Relaxed structures: Cd0.6875Mg0.3125S/Hg0.6875Zn0.3125S0.875Te0.125 on MgS0.4375Se0.5625(001)

Each layer is strained to the substrate's lattice, and an alloy is one quasirandom cell.

Bulk Cd0.6875Mg0.3125S, strained in its (001) plane (11 Cd, 5 Mg and 16 S atoms), relaxed in r2SCAN+rVV10:
32
Lattice="8.2137 0 0 0 8.2137 0 0 0 11.5465" pbc="T T T"
Cd 4.119 4.127 0.648
Cd 8.209 4.116 0.67
Mg 4.108 8.211 0.683
Cd 8.201 8.2 0.68
S 2.062 4.104 2.129
S 6.16 4.108 2.149
S 2.107 8.213 2.095
S 6.096 8.211 2.111
Cd 2.07 2.043 3.608
Cd 6.143 2.043 3.615
Cd 2.074 6.166 3.603
Cd 6.145 6.168 3.61
S 0.002 2.055 5.077
S 4.104 2.102 5.132
S 4.11 6.098 5.117
S 0.001 6.159 5.061
Mg 4.109 4.107 6.534
Cd 4.119 8.201 6.535
Cd 8.206 8.208 6.546
Cd 8.198 4.114 6.571
S 6.084 4.107 8.005
S 2.118 4.174 7.963
S 2.057 8.155 8.003
S 6.16 8.211 8.042
Cd 2.09 2.067 9.384
Mg 6.156 2.055 9.361
Mg 2.058 6.159 9.404
Mg 6.131 6.156 9.373
S 8.165 2.054 10.749
S 8.197 6.156 10.703
S 4.186 1.995 10.817
S 4.102 6.232 10.768

Bulk Hg0.6875Zn0.3125S0.875Te0.125, strained in its (001) plane (11 Hg, 14 S, 2 Te and 5 Zn atoms), relaxed in r2SCAN+rVV10:
32
Lattice="8.2137 0 0 0 8.2137 0 0 0 11.6687" pbc="T T T"
Zn 3.914 4.093 0.442
Hg 4.075 0.007 0.588
Hg 0.175 4.243 0.601
Hg 8.079 8.184 0.818
Te 6.029 4.168 2.012
S 2.226 4.1 2.059
S 2.035 8.167 2.181
S 6.048 8.145 2.271
Hg 2.077 2.047 3.609
Hg 6.291 2.032 3.736
Hg 2.084 6.103 3.67
Hg 6.292 6.135 3.933
S 4.114 2.083 5.132
S 4.094 6.157 5.213
S 0.098 2.171 5.284
S 0.119 6.061 5.387
Hg 4.041 0.044 6.581
Zn 0.032 4.077 6.672
Hg 4.019 4.099 6.688
Hg 0.003 0.081 6.809
S 6.253 3.982 7.963
S 6.067 0.084 8.144
S 1.926 4.116 8.13
S 2.122 8.196 8.234
Zn 2.197 2.069 9.336
Zn 5.969 2.093 9.325
Zn 2.064 6.142 9.419
Hg 6.177 6.054 9.487
Te 8.192 2.02 10.679
S 4.073 2.165 10.739
S 0.156 6.258 10.743
S 3.953 6.045 10.813

A superlattice of the two layers (18 Cd, 18 Hg, 6 Mg, 45 S, 3 Te and 6 Zn atoms), relaxed in r2SCAN:
96
Lattice="8.2137 0 0 0 8.2137 0 0 0 34.8297" pbc="T T T"
Cd 0.032 4.1 0.674
Cd 0.073 0.008 0.758
Mg 4.101 0.028 0.82
Cd 4.1 4.058 0.761
S 6.146 0.013 2.142
S 2.131 0.016 2.232
S 2.04 4.092 2.215
S 6.2 4.093 2.161
Cd 6.159 6.163 3.607
Cd 2.073 2.064 3.72
Cd 6.166 2.051 3.653
Cd 2.082 6.152 3.678
S 8.207 2.058 5.142
S 4.144 6.093 5.143
S 8.204 6.161 5.091
S 4.139 2.118 5.18
Mg 4.129 4.12 6.57
Cd 8.2 4.129 6.6
Cd 4.131 8.199 6.551
Cd 8.196 8.197 6.579
S 6.093 4.117 8.02
S 2.127 4.177 7.964
S 2.062 8.149 8.002
S 6.158 8.213 8.068
Mg 6.149 2.07 9.349
Cd 2.063 2.064 9.371
Mg 2.063 6.156 9.388
Mg 6.147 6.153 9.371
S 8.144 2.063 10.732
S 4.111 6.22 10.714
S 8.205 6.158 10.68
S 4.178 2.004 10.767
Cd 4.106 4.127 12.142
Mg 4.125 8.205 12.125
Cd 8.189 4.126 12.196
Cd 8.145 8.202 12.197
S 2.121 0 13.492
S 2.059 4.109 13.62
S 6.041 8.203 13.616
S 6.128 4.122 13.655
Cd 2.111 2 15.023
Cd 2.108 6.213 15.026
Cd 6.066 2.052 15.102
Cd 6.071 6.163 15.139
S 0.009 1.986 16.414
S 0.016 6.265 16.43
S 4.049 2.125 16.651
S 4.042 6.089 16.654
Hg 0.08 4.125 17.78
Zn 3.898 4.109 17.891
Hg 8.073 0.039 18.04
Hg 4.08 0.005 18.162
S 2.102 4.1 19.352
Te 6.051 4.095 19.373
S 1.945 8.197 19.544
S 6.15 8.186 19.642
Hg 2.078 2.088 20.944
Hg 2.014 6.079 20.963
Hg 6.303 2.026 21.174
Hg 6.346 6.12 21.202
S 4.096 6.168 22.438
S 4.095 2.082 22.477
S 0.125 2.171 22.653
S 0.114 6.058 22.73
Hg 4.033 8.212 23.88
Zn 0.034 4.081 24.007
Hg 4.015 4.161 23.965
Hg 0.016 0.06 24.136
S 6.245 3.998 25.251
S 6.066 0.079 25.445
S 1.938 4.125 25.426
S 2.132 8.187 25.553
Zn 2.192 2.076 26.622
Zn 5.997 2.103 26.592
Zn 2.064 6.131 26.725
Hg 6.224 6.056 26.789
Te 8.201 2.04 27.982
S 4.09 2.196 27.984
S 3.973 6.029 28.074
S 0.177 6.222 28.071
Hg 4.077 0.036 29.404
Zn 3.948 4.099 29.379
Hg 0.188 4.222 29.648
Hg 8.116 8.179 29.774
S 2.289 4.08 31.029
Te 6.016 4.159 30.996
S 6.015 8.127 31.112
S 2.104 8.188 31.058
Hg 2.224 6.141 32.538
Hg 2.165 2.011 32.568
Hg 6.176 1.956 32.632
Hg 6.128 6.198 32.853
S 0.07 2.026 34.055
S 0.116 6.185 34.075
S 4.123 1.963 34.195
S 4.058 6.231 34.297
